Relaxed surfaces of GdW3N72 (P3)

Miller indices refer to the conventional cell with roughly a = 9.4 Å, c = 14.6 Å. A slab's termination, or an adsorbate's site, needn't be the most stable one. Unless it was free, the lattice is the bulk crystal's, which may come from another functional.

A (0001) slab (1 Gd, 72 N and 3 W atoms, net moment 10 μB), relaxed in r2SCAN+rVV10 with the first 44 atoms held:
76
Lattice="9.4129 0 0 -4.7064 8.1518 0 0 0 32.448" pbc="T T F"
N 5.974 0.638 12.213
N 2.272 2.659 12.213
N 5.873 4.854 12.213
N -1.192 2.974 12.948
N 2.727 5.632 12.948
N -1.535 7.697 12.948
N -1.197 3.559 13.94
N 2.223 5.336 13.94
N -1.026 7.409 13.94
N 0.959 1.722 14.934
N -3.695 6.46 14.934
N 2.736 8.122 14.934
N -1.242 4.167 14.963
N 1.719 4.992 14.963
N -0.476 7.144 14.963
N 6.778 0.876 15.092
N 2.076 1.844 15.092
N 5.265 5.432 15.092
N 3.273 1.932 15.204
N 6.103 1.868 15.204
N 4.743 4.351 15.204
W 4.706 2.717 16.281
Gd 0 5.435 16.497
N -0.21 3.288 17.36
N 1.965 6.326 17.36
N -1.754 6.69 17.36
N 4.887 1.142 17.515
N -0.764 2.25 17.542
N 3.252 3.348 17.515
N 5.98 3.661 17.515
N 3.14 6.366 17.542
N -2.376 7.688 17.542
N 1.723 0.493 17.726
N 8.124 1.246 17.726
N 4.272 6.413 17.726
N 5.358 0.92 18.6
N 2.824 3.052 18.6
N 5.937 4.18 18.6
N 5.798 0.65 19.615
N 2.37 2.806 19.615
N 5.951 4.696 19.615
N -0.986 3.179 20.372
N 2.446 5.709 20.372
N -1.46 7.416 20.372
N 6.755 0.841 7.934
N 0.924 1.832 7.923
N 2.058 1.881 7.934
N 3.266 1.908 7.901
N 6.127 1.875 7.901
N 4.726 4.369 7.901
N 5.307 5.429 7.934
N -3.582 6.435 7.923
N 2.658 8.036 7.923
W 4.706 2.717 8.977
N 4.895 1.143 10.196
N 3.249 3.341 10.196
N 5.976 3.667 10.196
N 5.459 0.906 11.235
N 2.761 2.971 11.235
N 5.898 4.275 11.235
N -1.074 3.783 21.332
N 1.968 5.33 21.332
N -0.893 7.191 21.332
N -1.216 4.42 22.345
N 1.486 4.888 22.345
N -0.27 6.995 22.345
W 0 5.435 23.569
N -0.534 2.721 24.634
N 2.617 6.328 24.634
N -2.083 7.254 24.634
N 2.008 0.055 24.66
N 8.361 1.712 24.66
N 0.04 3.786 24.651
N -1.448 6.224 24.651
N 1.408 6.294 24.651
N 3.75 6.385 24.66

A (0001) slab (1 Gd, 72 N and 3 W atoms, net moment 10 μB), relaxed in r2SCAN+rVV10 with the first 36 atoms held:
76
Lattice="9.4129 0 0 -4.7064 8.1518 0 0 0 29.2122" pbc="T T F"
N -0.52 2.714 12.011
N 0.026 3.793 11.991
N -1.434 6.233 11.991
N 1.408 6.277 11.991
N 2.616 6.344 12.011
N -2.096 7.245 12.011
N 1.966 0.022 12.076
N 4.967 1.152 12.07
N 8.411 1.691 12.076
N 3.221 3.274 12.07
N 5.931 3.726 12.07
N 3.743 6.438 12.076
N 5.493 0.92 13.128
N 2.757 2.935 13.128
N 5.869 4.297 13.128
N 5.974 0.638 14.121
N 2.272 2.659 14.121
N 5.873 4.854 14.121
N -1.192 2.974 14.856
N 2.727 5.632 14.856
N -1.535 7.697 14.856
N -1.197 3.559 15.848
N 2.223 5.336 15.848
N -1.026 7.409 15.848
N 0.959 1.722 16.842
N -3.695 6.46 16.842
N 2.736 8.122 16.842
N -1.242 4.167 16.871
N 1.719 4.992 16.871
N -0.476 7.144 16.871
N 6.778 0.876 17
N 2.076 1.844 17
N 5.265 5.432 17
N 3.273 1.932 17.112
N 6.103 1.868 17.112
N 4.743 4.351 17.112
N -1.133 3.247 7.662
N 2.461 5.547 7.662
N -1.328 7.509 7.662
N -1.152 3.833 8.637
N 1.963 5.238 8.637
N -0.811 7.233 8.637
N 0.977 1.735 9.551
N -3.692 6.438 9.551
N 2.716 8.13 9.551
N 6.784 0.909 9.673
N 2.102 1.822 9.673
N -1.231 4.437 9.679
N 1.48 4.867 9.679
N 5.233 5.421 9.673
N -0.248 7 9.679
N 3.304 1.879 9.756
N 6.134 1.922 9.756
N 4.682 4.351 9.756
W 4.706 2.717 10.849
W 0 5.435 10.901
W 4.706 2.717 18.205
Gd 0 5.435 18.411
N -0.258 3.301 19.297
N 1.977 6.278 19.297
N -1.719 6.725 19.297
N 4.879 1.137 19.403
N 3.252 3.358 19.403
N 5.989 3.657 19.403
N -0.8 2.259 19.493
N 3.15 6.33 19.493
N -2.35 7.715 19.493
N 1.743 0.514 19.692
N 8.096 1.253 19.692
N 4.28 6.385 19.692
N 5.26 0.778 20.487
N 2.75 3.207 20.487
N 6.109 4.166 20.487
N 5.604 0.366 21.491
N 2.221 3.116 21.491
N 6.294 4.67 21.491

A (10-12) slab (2 Gd, 144 N and 6 W atoms, net moment 20 μB), relaxed in r2SCAN+rVV10 with the first 80 atoms held:
152
Lattice="9.4129 0 0 0 21.8783 0 0 0 30.4836" pbc="T T F"
N 6.115 4.2 11.938
N 3.272 4.167 11.968
N 3.14 15.314 12.001
N 4.272 15.472 12.107
N 3.172 7.168 13.126
N 0.959 10.115 13.155
N 2.076 10.31 13.191
N 3.273 10.451 13.216
N 5.686 21.079 13.2
N 6.812 21.215 13.214
N 8.016 21.302 13.218
N 1.437 21.353 13.172
N 6.103 10.403 13.258
N 7.953 17.984 13.41
W 0 0.78 13.456
W 4.706 11.754 13.494
N 4.732 2.349 13.595
N 1.225 2.351 13.699
N 6.778 9.589 13.836
N 5.98 13.28 13.784
N 2.093 20.559 13.801
N 9.203 12.899 13.919
N 7.927 2.014 14
N 3.252 13.047 13.993
N 1.163 3.482 14.106
N 3.681 7.615 14.058
N 5.937 14.391 14.247
N 4.187 1.558 14.329
N 7.442 8.809 14.323
N 8.517 18.45 14.282
N 2.735 19.799 14.345
N 1.167 4.56 14.474
N 7.434 5.629 14.503
N 2.446 16.711 14.548
N 8.649 12.247 14.746
N 5.951 15.452 14.659
N 7.463 2.467 15.014
N 4.23 8.099 14.996
N 2.824 13.55 15
N 3.704 0.839 15.06
N 9.129 18.987 15.17
N 0.261 0.433 15.415
N 6.929 6.07 15.44
N 1.012 7.571 15.431
N 4.887 11.403 15.464
N 1.961 17.075 15.512
N 5.697 18.535 15.477
N 8.124 11.621 15.553
N 6.979 2.924 15.938
N 2.37 14.043 15.92
N 1.723 11.061 16.054
N 0.559 6.91 16.234
N 8.427 14.827 16.235
N 5.215 17.842 16.233
N 6.672 21.474 16.173
N 3.514 3.648 16.276
N 0.786 0.966 16.357
N 6.425 6.496 16.431
N 5.358 11.961 16.421
N 8.347 15.919 16.547
N 3.51 4.746 16.625
N 2.33 10.225 16.555
N 1.489 17.431 16.562
N 7.317 20.738 16.744
N 8.208 17.065 16.889
N 3.464 5.881 16.982
N 0.037 6.179 17.038
N 4.667 17.082 16.994
N 2.952 9.36 17.086
W 0 18.656 17.132
N 1.267 1.418 17.286
Gd 4.706 7.849 17.28
N 6.671 9.089 17.329
N 2.616 20.067 17.344
N 3.743 20.18 17.33
N 7.847 9.239 17.437
N 5.798 12.436 17.358
N 1.408 20.004 17.374
N 7.979 19.971 17.404
N 8.978 9.397 17.543
N 3.536 2.152 7.865
N 7.475 15.777 8.093
N 3.978 2.647 8.787
N 3.054 12.666 8.838
N 8.134 15.211 8.849
N 7.37 1.289 9.127
N 8.813 14.639 9.642
N 4.455 3.212 9.743
N 2.401 12.747 9.782
N 1.066 2.612 9.982
N 5.897 13.576 10.046
N 6.785 1.461 10.087
N 2.03 5.645 10.638
N 6.485 17.181 10.639
N 0.564 1.964 10.766
N 1.745 12.799 10.779
N 5.368 12.941 10.822
N 3.621 20.909 10.758
N 8.186 9.641 10.975
N 3.588 0.12 11.083
N 6.191 1.61 11.13
N 8.23 10.76 11.239
N 7.078 16.373 11.197
N 2.643 4.927 11.26
N 3.495 1.268 11.446
N 8.239 11.92 11.519
N 9.403 1.253 11.554
N 4.763 12.241 11.597
W 4.695 2.846 11.688
N 8.449 4.315 11.797
Gd 9.382 13.937 11.808
N 7.694 15.526 11.771
N 7.319 4.232 11.856
N 1.965 15.145 11.899
N 6.183 15.278 18.609
N 5.705 4.112 18.707
N 6.835 4.227 18.692
N 1.405 4.304 18.74
N 8.038 4.29 18.654
N 2.16 15.169 18.731
N 3.365 15.204 18.691
N 1.028 15.084 18.752
W 0.015 5.671 18.939
W 4.759 16.587 18.901
N 0.012 18.176 19.03
N 5.943 18.185 19.116
N 1.236 7.204 19.234
N 6.801 14.457 19.252
N 1.874 3.411 19.414
N 4.358 6.889 19.356
N 7.885 6.896 19.405
N 3.247 17.805 19.461
N 5.827 19.334 19.466
N 1.369 8.322 19.655
N 7.406 13.679 19.808
N 8.863 17.434 19.8
N 5.771 20.427 19.779
N 2.345 2.568 20.003
N 1.561 9.383 20.022
N 3.907 6.166 20.189
N 7.275 7.061 20.436
N 2.638 17.919 20.498
N 8.372 16.757 20.566
N 5.03 16.249 20.848
N 0.135 5.326 20.899
N 3.48 5.476 21.001
N 6.674 7.252 21.383
N 2.038 18.063 21.455
N 5.505 16.85 21.783
N 0.553 5.909 21.872
N 5.948 17.379 22.686
N 0.938 6.417 22.812

A (01-12) slab (2 Gd, 144 N and 6 W atoms, net moment 20 μB), relaxed in r2SCAN+rVV10 with the first 66 atoms held:
152
Lattice="9.4129 0 0 0 21.8783 0 0 0 28.6814" pbc="T T F"
N 7.953 9.352 11.974
N 3.943 5.24 12.092
N 6.425 1.476 12.185
N 0.651 6.936 12.19
N 1.489 12.545 12.174
N 5.493 17.818 12.254
N 0.037 2.114 12.433
N 8.208 12.911 12.502
N 4.667 13.013 12.474
N 8.411 16.542 12.523
N 3.417 6.11 12.624
N 1.961 11.542 12.644
N 6.929 0.538 12.718
N 3.464 2.091 12.735
W 0 4.05 12.72
W 4.706 14.954 12.759
N 0.181 6.047 12.851
N 4.967 16.94 12.887
N 6.43 6.671 13.126
N 2.446 10.624 13.112
N 7.434 21.534 13.259
N 1.966 17.786 13.636
N 8.347 12.698 13.679
N 3.51 1.862 13.903
N 7.036 7.261 13.901
N 7.979 3.917 14.046
N 1.397 3.965 14.088
N 6.143 14.817 14.088
N 3.309 14.868 14.134
N 6.782 3.908 14.189
N 2.105 14.874 14.22
N 2.611 18.435 14.304
N 1.167 21.623 14.326
N 5.666 3.894 14.387
N 5.951 10.873 14.352
N 0.98 14.876 14.357
N 4.272 8.335 14.615
N 7.659 7.884 14.702
N 2.072 4.629 14.834
N 3.14 8.247 14.783
N 8.427 12.509 14.799
N 6.799 15.53 14.807
N 8.449 19.08 14.794
N 1.965 8.156 14.945
N 7.322 19.106 14.905
N 3.514 1.637 15.032
N 6.115 19.143 14.964
N 3.272 19.176 14.993
N 1.163 21.376 15.438
N 5.937 10.581 15.452
N 7.442 16.155 15.502
N 2.736 5.2 15.555
N 2.37 12.282 15.612
N 6.979 1.381 15.79
N 8.937 5.947 16.186
Gd 0 8.244 16.183
N 2.824 11.422 16.205
N 4.423 17.064 16.218
N 7.463 0.513 16.346
W 4.706 19.051 16.331
N 5.98 10.244 16.607
N 0.991 17.42 16.634
N 4.732 20.994 16.62
N 1.225 21.097 16.607
N 5.718 6.438 16.663
N 8.387 5.068 16.771
N 1.726 0.464 7.684
N 6.77 11.801 8.052
N 2.378 1.06 8.414
N 7.37 12.415 8.79
N 5.756 15.421 8.872
N 1.569 4.83 8.976
N 8.992 2.32 9.134
N 3.047 1.696 9.173
N 3.72 12.954 9.327
N 7.868 2.202 9.351
N 2.591 12.996 9.447
N 1.388 13.052 9.514
N 6.702 2.084 9.56
N 7.982 13.122 9.56
N 5.818 15.234 9.993
N 1.4 4.517 10.058
N 6.998 6.059 10.063
N 2.195 17.166 10.407
Gd 4.695 2.148 10.736
N 7.496 5.27 10.715
N 4.238 21.734 10.705
N 9.116 10.994 10.777
W 9.401 12.97 10.897
N 2.722 16.306 10.934
N 1.014 0.382 11.203
N 1.296 4.152 11.201
N 5.702 11.369 11.171
N 0.031 14.914 11.195
N 5.94 15.022 11.175
N 3.675 20.838 11.251
N 7.969 4.387 11.385
N 8.51 10.165 11.406
N 4.484 4.34 11.528
N 3.232 15.35 11.466
N 1.09 7.814 11.613
N 5.982 18.685 11.7
N 0.56 1.245 11.785
N 5.218 12.185 11.791
N 3.164 19.95 11.777
N 8.896 15.736 11.889
N 3.249 10.47 16.811
N 3.807 16.236 16.842
N 7.929 21.433 16.907
N 9.159 10.414 16.955
N 5.818 13.887 17.018
N 1.235 2.907 17.144
N 5.284 7.314 17.242
N 0.513 18.248 17.244
N 7.872 4.194 17.317
N 4.174 21.8 17.327
N 3.24 15.417 17.393
N 8.673 11.324 17.549
N 1.727 7.54 17.618
N 5.362 13.021 17.597
N 6.18 18.64 17.621
N 0.77 2.028 17.697
N 4.783 8.202 17.886
N 3.473 18.99 17.916
N 9.386 19.091 17.918
N 3.682 0.717 17.968
N 2.289 6.618 18.124
N 8.215 12.209 18.121
N 6.651 17.657 18.142
N 8.21 8.216 18.208
W 4.723 10.146 18.151
N 4.867 12.138 18.25
W 0.01 21.038 18.193
N 0.259 1.136 18.322
N 2.852 5.751 18.633
N 7.136 16.764 18.654
N 3.586 18.765 19.096
N 8.301 8.146 19.396
N 3.292 10.052 19.499
N 6.092 10.102 19.546
N 1.422 20.9 19.541
N 2.1 10.187 19.605
N 6.816 20.997 19.646
N 8.018 20.951 19.573
N 0.981 10.306 19.766
N 5.687 21.03 19.772
N 3.641 18.568 20.215
N 2.019 21.609 20.32
N 6.587 10.835 20.373
N 8.355 8.08 20.544
N 2.606 0.347 21.067
N 7.081 11.474 21.168

A (01-11) slab (2 Gd, 144 N and 6 W atoms, net moment 20 μB), relaxed in r2SCAN+rVV10 with the first 111 atoms held:
152
Lattice="9.4129 0 0 -4.7064 16.7124 0 0 0 34.4501" pbc="T T F"
N 7.152 4.764 11.982
N -1.486 9.774 11.971
N 3.501 7.125 12.148
N -0.039 7.231 12.155
N 4.187 9.996 12.488
N 2.952 1.656 12.594
N -0.434 2.11 12.658
N 7.847 1.972 12.789
N 6.671 1.834 12.912
W 0 8.974 13.056
N 1.245 4.596 13.235
N 3.641 6.541 13.192
N 3.704 10.552 13.349
N 1.267 12.851 13.271
N -0.476 16.054 13.367
N 0.786 11.846 13.51
N -1.026 15.032 13.635
N 0.261 10.809 13.823
N -1.535 14.025 13.867
N -3.695 16.363 13.978
Gd 4.706 1.515 14.111
N 1.231 3.962 14.18
N 3.721 5.997 14.19
N -1.397 8.445 14.328
N 1.437 8.411 14.268
N 6.812 8.423 14.412
N 5.686 8.379 14.542
N 0.559 0.289 14.798
N -2.74 11.366 14.806
N 7.077 5.518 14.885
N 6.425 0.391 15.245
N 1.274 3.268 15.163
N 7.531 4.513 15.165
N 2.093 8.852 15.18
N 7.959 3.42 15.436
N 2.223 16.043 15.444
N 4.496 3.316 15.564
N -2.096 11.762 15.649
N 0.037 0.914 15.687
N 2.727 15.033 15.669
N 3.464 0.793 15.966
N 2.735 9.216 16.04
N 3.743 12.213 16.322
N 3.943 3.98 16.382
N 2.616 12.202 16.435
N -1.434 12.239 16.542
N 1.408 12.217 16.503
W 0 2.651 16.589
N -3.539 14.77 16.707
N 1.091 6.57 16.767
N 3.51 0.198 16.995
N 0.651 5.552 17.026
N -0.284 9.843 17.014
N 3.417 4.63 17.168
N -0.896 8.86 17.343
N 0.181 4.497 17.362
N 5.697 10.044 17.522
N -1.46 7.907 17.608
N -3.543 14.175 17.678
N 7.979 2.094 17.799
N 6.43 4.997 17.825
W 0 11.686 17.766
N 6.782 2.04 17.931
N 1.397 2.125 17.855
N -1.192 16.329 17.99
N 5.666 1.961 18.114
N 5.215 10.631 18.364
N 2.272 15.841 18.623
N 0.026 13.429 18.672
N -3.481 13.53 18.693
N 2.072 2.511 18.776
N 7.036 5.303 18.75
N 1.489 10.862 18.836
N 2.757 14.84 18.867
N 1.961 9.76 18.954
N 2.446 8.74 19.098
N 3.221 13.751 19.087
N -1.205 11.101 19.265
N 4.667 11.207 19.272
N 2.736 2.816 19.644
N -0.52 13.972 19.604
N 7.659 5.632 19.71
N 4.272 6.086 19.774
N 3.14 5.949 19.905
N 1.965 5.81 20.028
W 4.706 12.95 20.172
N -1.065 10.517 20.309
N 1.267 0.114 20.388
N 5.951 8.572 20.351
N -0.476 3.318 20.483
N -1.002 14.528 20.465
N -3.92 15.822 20.626
N 8.387 2.296 20.751
N 4.967 14.786 20.939
N 7.878 1.289 20.983
N 5.718 3.626 21.094
Gd 0 5.491 21.227
N 5.937 7.938 21.297
N -0.986 9.973 21.306
N -3.27 12.388 21.384
N 3.309 12.421 21.444
N 2.105 12.399 21.528
N 0.98 12.355 21.658
N 5.265 4.265 21.915
N 2.37 9.494 22.001
N 5.98 7.244 22.279
N 2.824 8.489 22.282
N -2.613 12.828 22.297
N 1.719 4.367 22.362
N 2.223 3.307 22.561
N 3.252 7.397 22.552
N 2.063 7.478 7.592
N 2.664 7.836 8.483
N -0.977 8.176 9.183
N -2.106 8.197 9.306
N 6.105 8.247 9.384
N 3.277 8.271 9.433
N 1.044 10.665 9.52
N 4.446 5.882 9.875
N 3.964 4.836 10.23
N 1.035 6.067 10.433
N 3.519 3.83 10.522
N 1.106 10.132 10.523
N 1.769 1.065 10.662
W 4.697 7.708 10.653
N 0.531 6.654 11.262
N 2.356 1.344 11.606
N 4.735 9.448 11.562
N 1.228 9.555 11.576
N -2.502 11.851 11.585
N 6.195 6.888 11.729
N 6.669 5.786 11.838
N -1.985 10.859 11.791
N -0.264 7.296 22.659
N 2.736 2.299 22.776
N 4.759 4.896 22.81
N -1.209 4.798 23.13
N -1.975 13.189 23.16
N -0.769 7.978 23.495
W 4.723 6.641 23.705
N 5.615 10.62 23.89
N 5.253 9.572 24.145
N -1.11 4.342 24.229
N -1.246 8.645 24.299
N 4.859 8.481 24.472
N 3.289 6.102 24.944
N 6.098 6.138 25
N 2.098 6.207 25.085
N -1.05 3.903 25.292
N 0.98 6.279 25.272
N 6.609 6.566 26.011
N 7.118 6.917 26.96

A (10-10) slab (2 Gd, 144 N and 6 W atoms, net moment 20 μB), relaxed in r2SCAN+rVV10 with the first 82 atoms held:
152
Lattice="9.4129 0 0 0 14.5895 0 0 0 32.2072" pbc="T T F"
N 3.501 6.072 11.924
N 9.373 6.161 11.982
N 1.163 9.529 12.038
N 0.037 13.513 11.984
N 1.231 2.32 12.155
N 3.464 13.272 12.168
N 4.732 8.393 12.542
N 3.641 5.052 12.55
N 1.225 8.471 12.61
N 1.274 1.234 12.674
N 3.51 12.25 12.776
N 4.496 1.08 13.048
N 7.959 1.234 12.987
N 7.927 8.471 13.061
N 3.721 4.092 13.156
N 7.531 2.32 13.283
N 7.463 9.529 13.401
N 3.514 11.257 13.361
N 7.077 3.334 13.529
W 0 0 13.618
W 0 7.243 13.618
N 4.187 8.412 13.621
N 6.979 10.522 13.676
N 3.943 1.261 14.086
N 1.437 6.161 14.402
N 7.979 13.513 14.403
N 6.812 6.101 14.533
N 8.016 6.161 14.47
N 6.782 13.401 14.492
N 1.397 13.513 14.467
N 5.686 5.999 14.625
N 3.704 8.478 14.644
N 5.666 13.244 14.613
N 3.417 1.446 15.089
N 0.181 1.234 15.193
N 0.261 8.471 15.183
N 0.651 2.32 15.415
N 2.093 6.101 15.413
N 0.786 9.529 15.415
N 2.072 13.401 15.459
N 1.091 3.334 15.686
N 1.267 10.522 15.697
N 6.43 1.446 15.842
N 2.735 5.999 16.342
N 6.672 8.478 16.313
N 2.736 13.244 16.365
N 7.036 1.261 16.799
N 7.878 11.257 16.789
N 7.953 4.092 17.071
N 8.387 12.25 17.078
N 7.317 8.412 17.242
N 8.517 5.052 17.305
N 8.937 13.272 17.343
N 9.129 6.072 17.497
N 7.659 1.08 17.797
N 5.697 5.999 18.039
N 3.743 8.478 18.049
N 5.718 13.244 18.027
N 3.14 1.261 18.121
N 4.272 1.446 18.074
N 2.616 8.412 18.143
N 1.965 1.08 18.161
N 1.408 8.393 18.21
N 7.979 8.393 18.254
N 2.446 4.092 18.778
N 2.727 11.257 18.855
Gd 0 0.217 19.052
N 5.215 6.101 19.059
W 0 7.313 19.052
N 5.265 13.401 19.055
N 1.961 5.052 19.15
N 2.223 12.25 19.151
N 1.719 13.272 19.495
N 1.489 6.072 19.585
N 5.873 10.522 19.633
N 5.951 3.334 19.791
N 8.208 6.072 20.076
N 4.667 6.161 20.133
N 4.743 13.513 20.136
N 5.869 9.529 20.19
N 5.937 2.32 20.307
N 8.171 13.272 20.32
N 1.781 1.601 7.597
N 2.074 8.345 8.038
N 2.282 1.265 8.572
N 3.114 11.303 8.56
N 3.606 12.3 8.856
N 2.68 8.319 8.991
N 4.147 13.326 9.14
N 3.973 3.729 9.382
N 4.223 4.841 9.381
N 4.476 6.019 9.35
N 2.78 0.926 9.603
N 0.84 13.169 9.816
N 7.801 1.25 9.94
N 8.931 1.443 9.854
N 1.042 5.926 9.92
N 8.454 8.417 9.864
N 6.628 1.062 10.02
N 3.299 8.329 10.035
N 7.325 8.373 9.973
N 6.121 8.38 10.057
N 7.329 4.252 10.512
N 7.396 11.345 10.569
Gd 4.617 0.246 10.864
N 0.537 6.066 10.925
W 4.705 7.308 10.906
N 6.886 12.32 10.915
N 0.476 13.366 10.873
N 6.76 5.135 10.953
N 6.375 13.319 11.315
N 6.191 6.064 11.47
N 1.164 10.522 11.481
N 1.245 3.333 11.637
N 8.341 5.071 20.732
N 0.015 8.402 20.688
N 5.965 1.239 20.833
N 5.932 8.473 20.764
N 8.219 12.267 20.956
N 3.215 1.196 21.126
N 9.137 1.111 21.175
N 3.212 8.461 21.193
N 8.411 4.127 21.364
N 2.71 2.214 21.525
N 2.739 9.496 21.587
N 8.227 11.289 21.564
W 4.715 7.239 21.772
N 8.875 8.423 21.763
W 4.71 14.583 21.775
N 2.192 3.174 21.859
N 2.249 10.472 21.916
N 8.642 1.299 22.241
N 3.316 6.153 22.626
N 6.14 6.175 22.57
N 3.294 13.486 22.586
N 2.113 6.146 22.714
N 2.094 13.455 22.692
N 6.106 13.546 22.655
N 0.985 6.094 22.827
N 8.391 8.489 22.784
N 0.969 13.376 22.823
N 4.818 1.236 23.34
N 8.175 1.494 23.272
N 4.933 8.475 23.33
N 5.398 9.567 23.541
N 5.206 2.354 23.567
N 6.756 6.089 23.61
N 6.658 13.453 23.729
N 5.562 3.401 23.835
N 5.825 10.591 23.79
N 7.36 5.964 24.559
N 7.205 13.323 24.712
